Relaxed structures: Pd(001) on SnO2(100) (rutile structure)

The metal film is strained to fit the substrate, and the learned potential PET-MAD placed it. DFT then relaxed the substrate's upper half and the film's two nearest planes, with the rest of the film rigid.

The substrate's slab alone (56 O and 28 Sn atoms), relaxed in r2SCAN+rVV10:
84
Lattice="-4.746 -6.3949 0 9.4919 -9.5923 0 0 0 27.6618" pbc="T T F"
O 5.417 -14.388 5.5
O 0.672 -11.191 5.5
O 5.417 -11.191 5.5
O 0.671 -7.993 5.5
O 5.417 -7.993 5.5
O 0.672 -4.796 5.5
O 0.672 -1.598 5.5
Sn 4.809 -12.789 6.531
Sn 0.063 -9.592 6.531
Sn 4.809 -9.592 6.531
Sn -4.683 -6.394 6.531
Sn 0.063 -6.394 6.531
Sn 4.809 -6.395 6.531
Sn 0.063 -3.197 6.531
O 3.701 -14.388 7.392
O 3.701 -11.191 7.392
O -1.045 -7.993 7.392
O 3.701 -7.993 7.392
O -1.045 -4.796 7.392
O 3.701 -4.796 7.392
O -1.045 -1.598 7.392
O 6.149 -12.79 8.046
O 1.403 -9.592 8.046
O 6.149 -9.592 8.046
O -3.343 -6.395 8.046
O 1.403 -6.395 8.046
O 6.149 -6.395 8.046
O 1.403 -3.197 8.046
Sn 2.372 -11.191 8.936
Sn 7.118 -11.191 8.936
Sn -2.374 -7.993 8.936
Sn 2.372 -7.993 8.936
Sn 7.118 -7.994 8.936
Sn -2.374 -4.796 8.936
Sn 2.372 -4.796 8.936
O 3.295 -12.79 9.857
O -1.451 -9.592 9.857
O 3.295 -9.592 9.857
O 8.041 -9.592 9.857
O -1.451 -6.395 9.857
O 3.295 -6.395 9.857
O -1.451 -3.197 9.857
O 5.668 -14.388 10.387
O 0.922 -11.191 10.387
O 5.668 -11.191 10.387
O 0.922 -7.994 10.387
O 5.668 -7.994 10.387
O 0.922 -4.796 10.387
O 0.922 -1.599 10.387
Sn 4.745 -12.79 11.308
Sn -0.001 -9.592 11.308
Sn 4.745 -9.592 11.308
Sn -0.001 -6.395 11.308
Sn 4.745 -6.395 11.308
Sn -0.001 -3.197 11.308
Sn -0.001 0 11.308
O 3.776 -14.388 12.197
O 3.776 -11.191 12.197
O -0.97 -7.994 12.197
O 3.776 -7.994 12.197
O -0.97 -4.796 12.197
O 3.776 -4.796 12.197
O -0.97 -1.599 12.197
O 6.074 -12.79 12.85
O 1.328 -9.592 12.85
O 6.074 -9.592 12.85
O -3.418 -6.395 12.85
O 1.328 -6.395 12.85
O 6.074 -6.395 12.85
O 1.328 -3.197 12.85
Sn 2.436 -11.191 13.711
Sn 7.182 -11.191 13.711
Sn -2.31 -7.994 13.711
Sn 2.436 -7.994 13.711
Sn 7.182 -7.994 13.711
Sn -2.31 -4.796 13.711
Sn 2.436 -4.796 13.711
O 3.043 -12.79 14.743
O 3.043 -9.592 14.743
O 7.789 -9.592 14.743
O -1.703 -6.395 14.743
O 3.043 -6.395 14.743
O -1.703 -3.198 14.743
O 3.043 -3.198 14.743

The strained film alone (56 Pd atoms), relaxed in r2SCAN+rVV10:
56
Lattice="-4.746 -6.3949 0 9.4919 -9.5923 0 0 0 27.6618" pbc="T T F"
Pd 5.762 -14.189 16.945
Pd 2.711 -11.905 16.945
Pd 5.423 -11.448 16.945
Pd 8.135 -10.991 16.945
Pd -0.34 -9.621 16.945
Pd 2.372 -9.164 16.945
Pd 5.084 -8.707 16.945
Pd 7.796 -8.251 16.945
Pd -3.391 -7.337 16.945
Pd -0.679 -6.88 16.945
Pd 2.033 -6.423 16.945
Pd 4.745 -5.967 16.945
Pd -1.018 -4.14 16.945
Pd 1.694 -3.683 16.945
Pd 4.576 -15.787 18.867
Pd 4.237 -13.046 18.867
Pd 6.949 -12.589 18.867
Pd 1.186 -10.762 18.867
Pd 3.898 -10.305 18.867
Pd 6.61 -9.849 18.867
Pd -1.865 -8.478 18.867
Pd 0.847 -8.022 18.867
Pd 3.559 -7.565 18.867
Pd 6.271 -7.108 18.867
Pd -2.204 -5.738 18.867
Pd 0.508 -5.281 18.867
Pd 3.22 -4.824 18.867
Pd 0.169 -2.54 18.867
Pd 5.764 -14.187 20.793
Pd 2.713 -11.903 20.793
Pd 5.425 -11.446 20.793
Pd 8.137 -10.989 20.793
Pd -0.338 -9.619 20.793
Pd 2.374 -9.162 20.793
Pd 5.086 -8.705 20.793
Pd 7.798 -8.249 20.793
Pd -3.389 -7.335 20.793
Pd -0.677 -6.878 20.793
Pd 2.035 -6.422 20.793
Pd 4.747 -5.965 20.793
Pd -1.016 -4.138 20.793
Pd 1.696 -3.681 20.793
Pd 4.577 -15.785 22.739
Pd 4.238 -13.045 22.739
Pd 6.95 -12.588 22.739
Pd 1.187 -10.761 22.739
Pd 3.899 -10.304 22.739
Pd 6.611 -9.847 22.739
Pd -1.864 -8.477 22.739
Pd 0.848 -8.02 22.739
Pd 3.56 -7.563 22.739
Pd 6.272 -7.107 22.739
Pd -2.203 -5.736 22.739
Pd 0.509 -5.28 22.739
Pd 3.221 -4.823 22.739
Pd 0.17 -2.539 22.739
